Relaxed structures: P63/mmc Nb2AlC(0001) on Pmc21 AlGaN2(100) [wurtzite (11-20)]

10 cells of Nb2AlC(0001) on 3 of AlGaN2(100), with [1-100] along [010]; the film is strained by +1.3% and −1.4% in the plane and +0.2% along its normal. The learned potential PET-MAD placed the film on the substrate, for up to three pairs of terminations. DFT then relaxed up to 6 Å on each side of the interface, with the rest of the substrate held and the rest of the film rigid, and the same atoms of each slab alone.

The strained slab of P63/mmc Nb2AlC(0001) alone (20 Al, 20 C and 40 Nb atoms), relaxed in r2SCAN+rVV10:
80
Lattice="0 5.4351 0 -15.2632 0 0 0 0 25.6" pbc="T T F"
Nb -14.292 0.41 6.965
Nb -11.239 0.41 6.965
Nb -8.186 0.41 6.965
Nb -5.134 0.41 6.965
Nb -2.081 0.41 6.965
Nb -12.765 3.128 6.965
Nb -9.713 3.127 6.965
Nb -6.66 3.128 6.965
Nb -3.607 3.128 6.965
Nb -0.555 3.128 6.965
C -14.292 2.217 8.15
C -11.239 2.217 8.15
C -8.186 2.217 8.149
C -5.134 2.217 8.15
C -2.081 2.217 8.15
C -12.765 4.935 8.15
C -9.712 4.934 8.15
C -6.66 4.934 8.15
C -3.607 4.934 8.15
C -0.555 4.935 8.15
Nb -12.765 1.308 9.41
Nb -9.713 1.308 9.409
Nb -6.66 1.308 9.409
Nb -3.607 1.308 9.41
Nb -0.555 1.308 9.41
Nb -14.291 4.026 9.409
Nb -11.239 4.026 9.41
Nb -8.186 4.026 9.41
Nb -5.133 4.026 9.41
Nb -2.081 4.026 9.41
Al -14.291 0.381 11.661
Al -11.239 0.381 11.661
Al -8.186 0.381 11.661
Al -5.133 0.381 11.661
Al -2.081 0.381 11.661
Al -12.765 3.098 11.661
Al -9.712 3.098 11.661
Al -6.66 3.098 11.661
Al -3.607 3.098 11.661
Al -0.554 3.098 11.661
Nb -12.765 1.295 13.895
Nb -9.712 1.295 13.895
Nb -6.66 1.295 13.895
Nb -3.607 1.295 13.895
Nb -0.554 1.295 13.895
Nb -14.291 4.012 13.895
Nb -11.239 4.012 13.895
Nb -8.186 4.012 13.895
Nb -5.133 4.012 13.895
Nb -2.081 4.012 13.895
C -14.293 2.205 15.149
C -11.24 2.205 15.149
C -8.188 2.205 15.149
C -5.135 2.205 15.149
C -2.082 2.205 15.149
C -12.767 4.923 15.149
C -9.714 4.923 15.149
C -6.661 4.923 15.149
C -3.609 4.923 15.149
C -0.556 4.923 15.149
Nb -14.293 0.397 16.386
Nb -11.24 0.397 16.386
Nb -8.187 0.397 16.386
Nb -5.135 0.397 16.386
Nb -2.082 0.397 16.386
Nb -12.766 3.114 16.386
Nb -9.714 3.114 16.386
Nb -6.661 3.114 16.386
Nb -3.608 3.114 16.386
Nb -0.556 3.114 16.386
Al -12.761 1.313 18.602
Al -9.709 1.313 18.602
Al -6.656 1.313 18.602
Al -3.603 1.313 18.602
Al -0.55 1.313 18.602
Al -14.287 4.031 18.602
Al -11.235 4.031 18.602
Al -8.182 4.031 18.602
Al -5.13 4.031 18.602
Al -2.077 4.031 18.602

The interface (56 Al, 20 C, 36 Ga, 72 N and 40 Nb atoms), relaxed in r2SCAN+rVV10:
224
Lattice="0 5.4351 0 -15.2632 0 0 0 0 44.8" pbc="T T F"
N -14.648 0.947 6.923
N -9.56 0.947 6.923
N -4.472 0.947 6.923
N -12.105 4.485 6.923
N -7.017 4.485 6.923
N -1.93 4.485 6.923
Ga -12.839 0.736 7.103
Ga -7.752 0.736 7.103
Ga -2.664 0.736 7.103
Ga -10.296 4.695 7.102
Ga -5.208 4.695 7.102
Ga -0.12 4.695 7.102
Al -15.259 1.836 8.43
Al -10.171 1.836 8.43
Al -5.084 1.836 8.43
Al -12.718 3.597 8.429
Al -7.631 3.597 8.429
Al -2.543 3.597 8.429
N -12.06 1.845 8.455
N -6.972 1.845 8.455
N -1.884 1.845 8.455
N -14.607 3.588 8.456
N -9.519 3.588 8.456
N -4.431 3.588 8.456
N -14.685 0.953 10.032
N -9.597 0.953 10.032
N -4.509 0.953 10.032
N -12.142 4.481 10.031
N -7.054 4.481 10.031
N -1.966 4.481 10.031
Ga -12.723 0.906 10.056
Ga -7.635 0.906 10.056
Ga -2.547 0.906 10.056
Ga -10.18 4.528 10.056
Ga -5.092 4.528 10.056
Ga -0.004 4.528 10.056
N -12.069 1.85 11.605
Al -10.177 1.818 11.607
N -6.981 1.85 11.605
Al -5.09 1.818 11.607
N -1.894 1.85 11.605
Al -0.002 1.818 11.607
N -14.614 3.585 11.606
Al -12.722 3.617 11.607
N -9.526 3.585 11.606
Al -7.634 3.617 11.607
N -4.438 3.585 11.606
Al -2.546 3.617 11.607
N -14.683 0.944 13.175
Ga -12.722 0.915 13.175
N -9.595 0.944 13.175
Ga -7.634 0.915 13.175
N -4.507 0.944 13.175
Ga -2.546 0.915 13.175
N -12.139 4.491 13.175
Ga -10.178 4.52 13.175
N -7.051 4.491 13.175
Ga -5.09 4.52 13.175
N -1.963 4.491 13.175
Ga -0.002 4.52 13.175
Al -10.176 1.816 14.745
Al -5.088 1.816 14.745
Al 0 1.816 14.745
N -12.064 1.854 14.745
N -6.976 1.854 14.745
N -1.889 1.854 14.745
N -14.608 3.581 14.745
Al -12.72 3.619 14.745
N -9.52 3.581 14.745
Al -7.632 3.619 14.745
N -4.433 3.581 14.745
Al -2.544 3.619 14.745
N -14.683 0.944 16.316
Ga -12.722 0.915 16.316
N -9.595 0.944 16.316
Ga -7.634 0.915 16.316
N -4.507 0.944 16.316
Ga -2.546 0.915 16.316
N -12.139 4.491 16.316
Ga -10.178 4.52 16.316
N -7.051 4.491 16.316
Ga -5.09 4.52 16.316
N -1.963 4.491 16.316
Ga -0.002 4.52 16.316
Al -10.176 1.816 17.887
Al -5.088 1.816 17.887
Al 0 1.816 17.887
N -12.064 1.854 17.887
N -6.976 1.854 17.887
N -1.889 1.854 17.887
N -14.608 3.581 17.887
Al -12.72 3.619 17.887
N -9.52 3.581 17.887
Al -7.632 3.619 17.887
N -4.433 3.581 17.887
Al -2.544 3.619 17.887
N -14.674 0.938 19.446
N -4.497 0.921 19.425
Ga -5.106 4.523 19.402
N -1.939 4.49 19.449
Ga -12.716 0.926 19.471
Ga -7.639 0.928 19.471
Ga -2.535 0.904 19.471
N -9.597 0.96 19.471
Ga -15.248 4.516 19.462
N -12.134 4.502 19.454
Ga -10.176 4.529 19.488
N -7.062 4.502 19.45
N -4.389 3.531 20.894
Al -15.248 1.796 21.018
Al -10.188 1.849 21.034
Al -5.085 1.803 20.971
N -6.972 1.871 21.048
N -14.62 3.573 21.038
Al -12.723 3.644 21.028
Al -7.648 3.631 21.027
Al -2.513 3.594 20.995
N -1.877 1.825 21.079
N -12.079 1.871 21.061
N -9.531 3.622 21.113
Ga -5.029 4.514 22.354
N -4.457 0.868 22.469
N -6.985 4.558 22.504
N -14.698 0.865 22.554
N -9.566 0.995 22.589
N -2.022 4.453 22.61
N -12.099 4.554 22.563
Ga -12.729 0.949 22.669
Ga -7.637 0.949 22.655
Ga -2.519 0.905 22.693
Ga -0.042 4.458 22.657
Ga -10.145 4.574 22.759
N -4.719 3.364 23.921
Al -12.74 3.655 24.047
Al -5.079 1.52 24.089
Al -15.25 1.742 24.102
Al -10.121 1.909 24.113
N -14.574 3.436 24.082
Al -6.664 3.704 24.107
Al -2.863 3.67 24.114
N -12.025 1.901 24.247
N -6.996 1.812 24.28
N -1.958 1.764 24.476
N -9.751 3.818 24.57
Nb -8.216 2.969 26.108
Nb -12.702 0.538 26.212
Nb -6.605 0.484 26.21
Nb -3.441 0.515 26.25
Nb -11.17 3.089 26.249
Nb -9.656 0.259 26.274
Nb -14.328 3.289 26.276
Nb -4.984 3.262 26.299
Nb -0.602 0.519 26.373
Nb -1.986 3.151 26.454
C -6.561 2.285 27.424
C -11.217 4.926 27.443
C -8.107 4.873 27.411
C -9.663 2.161 27.488
C -12.765 2.292 27.471
C -14.236 5.037 27.486
C -5.07 5.022 27.472
C -3.552 2.276 27.563
C -0.468 2.26 27.622
C -2.049 4.969 27.62
Nb -11.201 1.305 28.709
Nb -8.119 1.307 28.689
Nb -5.088 1.331 28.727
Nb -12.702 4.049 28.716
Nb -9.65 4.008 28.737
Nb -6.625 4.03 28.697
Nb -14.213 1.343 28.759
Nb -2.044 1.352 28.836
Nb -3.579 4.088 28.796
Nb -0.477 4.092 28.804
Al -12.711 0.409 30.997
Al -9.659 0.409 30.997
Al -6.606 0.409 30.997
Al -3.553 0.409 30.997
Al -0.501 0.409 30.997
Al -14.238 3.127 30.997
Al -11.185 3.127 30.997
Al -8.132 3.127 30.997
Al -5.08 3.127 30.997
Al -2.027 3.127 30.997
Nb -14.238 1.323 33.232
Nb -11.185 1.323 33.232
Nb -8.132 1.323 33.232
Nb -5.08 1.323 33.232
Nb -2.027 1.323 33.232
Nb -12.711 4.04 33.232
Nb -9.659 4.04 33.232
Nb -6.606 4.04 33.232
Nb -3.553 4.04 33.232
Nb -0.501 4.04 33.232
C -12.713 2.234 34.485
C -9.66 2.234 34.485
C -6.607 2.234 34.485
C -3.555 2.234 34.485
C -0.502 2.234 34.485
C -14.239 4.951 34.485
C -11.186 4.951 34.485
C -8.134 4.951 34.485
C -5.081 4.951 34.485
C -2.028 4.951 34.485
Nb -12.713 0.425 35.722
Nb -9.66 0.425 35.722
Nb -6.607 0.425 35.722
Nb -3.555 0.425 35.722
Nb -0.502 0.425 35.722
Nb -14.239 3.142 35.722
Nb -11.186 3.142 35.722
Nb -8.134 3.142 35.722
Nb -5.081 3.142 35.722
Nb -2.028 3.142 35.722
Al -14.234 1.341 37.939
Al -11.181 1.341 37.939
Al -8.128 1.341 37.939
Al -5.076 1.341 37.939
Al -2.023 1.341 37.939
Al -12.707 4.059 37.939
Al -9.655 4.059 37.939
Al -6.602 4.059 37.939
Al -3.549 4.059 37.939
Al -0.497 4.059 37.939

The interface (56 Al, 20 C, 36 Ga, 72 N and 40 Nb atoms), relaxed in r2SCAN+rVV10:
224
Lattice="0 5.4351 0 -15.2632 0 0 0 0 44.8" pbc="T T F"
N -12.029 1.844 6.976
N -6.941 1.844 6.976
N -1.853 1.844 6.976
N -14.574 3.591 6.977
N -9.486 3.591 6.977
N -4.398 3.591 6.977
Al -10.269 1.993 7.188
Al -5.181 1.993 7.188
Al -0.094 1.993 7.188
Al -12.814 3.441 7.191
Al -7.726 3.441 7.191
Al -2.639 3.441 7.191
N -14.666 0.937 8.544
Ga -12.71 0.9 8.493
N -9.578 0.937 8.544
Ga -7.622 0.9 8.493
N -4.49 0.937 8.544
Ga -2.534 0.9 8.493
Ga -15.253 4.534 8.494
N -12.123 4.497 8.546
Ga -10.166 4.534 8.494
N -7.035 4.497 8.546
Ga -5.078 4.534 8.494
N -1.947 4.497 8.546
Al -15.261 1.819 10.135
N -12.069 1.841 10.111
Al -10.173 1.819 10.135
N -6.981 1.841 10.111
Al -5.085 1.819 10.135
N -1.893 1.841 10.111
N -14.613 3.593 10.11
Al -12.718 3.615 10.136
N -9.526 3.593 10.11
Al -7.63 3.615 10.136
N -4.438 3.593 10.11
Al -2.542 3.615 10.136
N -14.675 0.94 11.688
Ga -12.716 0.913 11.685
N -9.587 0.94 11.688
Ga -7.629 0.913 11.685
N -4.5 0.94 11.688
Ga -2.541 0.913 11.685
Ga -15.26 4.521 11.684
N -12.131 4.494 11.688
Ga -10.172 4.521 11.684
N -7.043 4.494 11.688
Ga -5.084 4.521 11.684
N -1.956 4.494 11.688
Al -10.176 1.816 13.253
Al -5.088 1.816 13.253
Al 0 1.816 13.253
N -12.064 1.854 13.253
N -6.976 1.854 13.253
N -1.889 1.854 13.253
N -14.608 3.581 13.253
Al -12.72 3.619 13.253
N -9.52 3.581 13.253
Al -7.632 3.619 13.253
N -4.433 3.581 13.253
Al -2.544 3.619 13.253
N -14.683 0.944 14.824
Ga -12.722 0.915 14.824
N -9.595 0.944 14.824
Ga -7.634 0.915 14.824
N -4.507 0.944 14.824
Ga -2.546 0.915 14.824
N -12.139 4.491 14.824
Ga -10.178 4.52 14.824
N -7.051 4.491 14.824
Ga -5.09 4.52 14.824
N -1.963 4.491 14.824
Ga -0.002 4.52 14.824
Al -10.176 1.816 16.395
Al -5.088 1.816 16.395
Al 0 1.816 16.395
N -12.064 1.854 16.395
N -6.976 1.854 16.395
N -1.889 1.854 16.395
N -14.608 3.581 16.395
Al -12.72 3.619 16.395
N -9.52 3.581 16.395
Al -7.632 3.619 16.395
N -4.433 3.581 16.395
Al -2.544 3.619 16.395
N -14.683 0.944 17.965
Ga -12.722 0.915 17.965
N -9.595 0.944 17.965
Ga -7.634 0.915 17.965
N -4.507 0.944 17.965
Ga -2.546 0.915 17.965
N -12.139 4.491 17.965
Ga -10.178 4.52 17.965
N -7.051 4.491 17.965
Ga -5.09 4.52 17.965
N -1.963 4.491 17.965
Ga -0.002 4.52 17.965
Al -10.175 1.82 19.544
Al -5.087 1.814 19.535
N -1.89 1.843 19.533
Al 0 1.822 19.545
N -12.066 1.852 19.527
N -6.979 1.851 19.536
N -14.613 3.592 19.538
Al -12.723 3.618 19.527
N -9.518 3.588 19.533
Al -7.63 3.621 19.544
N -4.436 3.58 19.527
Al -2.544 3.611 19.537
Ga -12.723 0.913 21.092
N -9.59 0.948 21.124
Ga -7.642 0.912 21.092
N -4.508 0.927 21.098
Ga -2.551 0.893 21.091
N -14.682 0.963 21.134
N -12.136 4.5 21.082
Ga -10.185 4.529 21.093
N -7.05 4.495 21.128
Ga -5.086 4.511 21.099
N -1.962 4.478 21.11
Ga -0.013 4.543 21.102
N -12.035 1.865 22.625
N -6.971 1.885 22.649
Al -12.736 3.613 22.632
N -4.396 3.55 22.628
Al -10.15 1.824 22.722
Al -5.086 1.805 22.667
N -1.904 1.81 22.66
Al -0.019 1.855 22.711
N -14.613 3.612 22.662
N -9.536 3.596 22.655
Al -7.658 3.633 22.706
Al -2.503 3.587 22.702
Ga -7.538 0.913 24.177
N -4.633 0.885 24.231
Ga -2.589 0.88 24.212
Ga -12.671 1.001 24.209
Ga -5.046 4.402 24.215
N -12.257 4.505 24.182
Ga -10.236 4.484 24.225
N -1.826 4.457 24.23
N -9.493 0.926 24.272
N -14.665 1.087 24.316
N -7.043 4.478 24.276
Ga -15.113 4.603 24.264
Al -12.851 4.084 25.98
Al -5.234 1.234 26.054
Al -14.838 1.847 26.078
Al -1.631 4.018 26.083
Al -7.185 4.178 26.148
Al -9.265 1.073 26.179
Al -4.326 3.822 26.447
Al -2.443 1.4 26.5
Al -11.925 1.457 26.451
Al -9.989 3.746 26.468
Nb -7.207 2.204 28.336
Nb -11.774 4.944 28.446
Nb -14.836 4.971 28.386
Nb -10.262 2.182 28.538
Nb -4.152 2.19 28.525
Nb -13.333 2.282 28.505
Nb -1.066 2.276 28.51
Nb -8.711 4.933 28.493
Nb -5.686 4.948 28.487
Nb -2.634 4.939 28.473
C -13.323 0.438 29.681
C -7.202 0.441 29.706
C -1.079 0.434 29.695
C -8.7 3.117 29.708
C -5.707 3.126 29.697
C -2.624 3.145 29.746
C -14.833 3.207 29.729
C -11.784 3.151 29.741
C -10.252 0.395 29.751
C -4.155 0.404 29.751
Nb -11.791 1.33 30.986
Nb -8.718 1.333 30.977
Nb -5.69 1.337 30.974
Nb -2.615 1.333 30.987
Nb -14.832 1.356 30.965
Nb -10.251 4.045 30.988
Nb -7.203 4.043 30.962
Nb -4.158 4.047 30.99
Nb -13.306 4.084 30.973
Nb -1.097 4.082 30.978
Al -13.31 2.267 33.209
Al -10.257 2.267 33.209
Al -7.204 2.267 33.209
Al -4.152 2.267 33.209
Al -1.099 2.267 33.209
Al -14.836 4.985 33.209
Al -11.783 4.985 33.209
Al -8.731 4.985 33.209
Al -5.678 4.985 33.209
Al -2.625 4.985 33.209
Nb -14.832 1.351 35.446
Nb -11.779 1.351 35.446
Nb -8.726 1.351 35.446
Nb -5.673 1.351 35.446
Nb -2.621 1.351 35.446
Nb -13.305 4.068 35.446
Nb -10.252 4.068 35.446
Nb -7.2 4.068 35.446
Nb -4.147 4.068 35.446
Nb -1.095 4.068 35.446
C -13.307 0.436 36.699
C -10.254 0.436 36.699
C -7.202 0.436 36.699
C -4.149 0.436 36.699
C -1.096 0.436 36.699
C -14.833 3.153 36.699
C -11.781 3.153 36.699
C -8.728 3.153 36.699
C -5.675 3.153 36.699
C -2.623 3.153 36.699
Nb -13.307 2.241 37.87
Nb -10.254 2.241 37.87
Nb -7.202 2.241 37.87
Nb -4.149 2.241 37.87
Nb -1.096 2.241 37.87
Nb -14.833 4.959 37.87
Nb -11.781 4.959 37.87
Nb -8.728 4.959 37.87
Nb -5.675 4.959 37.87
Nb -2.623 4.959 37.87

The strained slab of P63/mmc Nb2AlC(0001) alone (20 Al, 20 C and 40 Nb atoms), relaxed in r2SCAN+rVV10:
80
Lattice="0 5.4351 0 -15.2632 0 0 0 0 25.6" pbc="T T F"
Al -14.854 1.37 7.004
Al -11.801 1.371 7.004
Al -8.748 1.372 7.004
Al -5.696 1.371 7.004
Al -2.644 1.37 7.004
Al -13.328 4.089 7.004
Al -10.275 4.088 7.004
Al -7.222 4.088 7.004
Al -4.169 4.088 7.005
Al -1.117 4.089 7.003
Nb -13.329 2.29 9.211
Nb -10.276 2.29 9.212
Nb -7.223 2.29 9.212
Nb -4.171 2.29 9.212
Nb -1.118 2.29 9.211
Nb -14.855 5.007 9.212
Nb -11.802 5.007 9.211
Nb -8.75 5.007 9.211
Nb -5.697 5.007 9.211
Nb -2.644 5.007 9.212
C -13.329 0.486 10.465
C -10.276 0.486 10.465
C -7.223 0.486 10.465
C -4.171 0.486 10.465
C -1.118 0.486 10.465
C -14.855 3.204 10.465
C -11.802 3.204 10.465
C -8.75 3.204 10.465
C -5.697 3.204 10.465
C -2.644 3.204 10.465
Nb -14.855 1.398 11.713
Nb -11.802 1.398 11.713
Nb -8.75 1.398 11.713
Nb -5.697 1.398 11.713
Nb -2.644 1.398 11.713
Nb -13.329 4.115 11.713
Nb -10.276 4.115 11.713
Nb -7.223 4.115 11.713
Nb -4.171 4.115 11.713
Nb -1.118 4.115 11.713
Al -13.331 2.319 13.94
Al -10.279 2.319 13.94
Al -7.226 2.319 13.94
Al -4.173 2.319 13.94
Al -1.121 2.319 13.94
Al -14.858 5.036 13.94
Al -11.805 5.036 13.94
Al -8.752 5.036 13.94
Al -5.7 5.036 13.94
Al -2.647 5.036 13.94
Nb -14.853 1.402 16.177
Nb -11.8 1.402 16.177
Nb -8.748 1.402 16.177
Nb -5.695 1.402 16.177
Nb -2.643 1.402 16.177
Nb -13.327 4.12 16.177
Nb -10.274 4.12 16.177
Nb -7.221 4.12 16.177
Nb -4.169 4.12 16.177
Nb -1.116 4.12 16.177
C -13.329 0.487 17.43
C -10.276 0.487 17.43
C -7.223 0.487 17.43
C -4.171 0.487 17.43
C -1.118 0.487 17.43
C -14.855 3.204 17.43
C -11.802 3.204 17.43
C -8.749 3.204 17.43
C -5.697 3.204 17.43
C -2.644 3.204 17.43
Nb -13.329 2.293 18.602
Nb -10.276 2.293 18.602
Nb -7.223 2.293 18.602
Nb -4.171 2.293 18.602
Nb -1.118 2.293 18.602
Nb -14.855 5.01 18.602
Nb -11.802 5.01 18.602
Nb -8.749 5.01 18.602
Nb -5.697 5.01 18.602
Nb -2.644 5.01 18.602
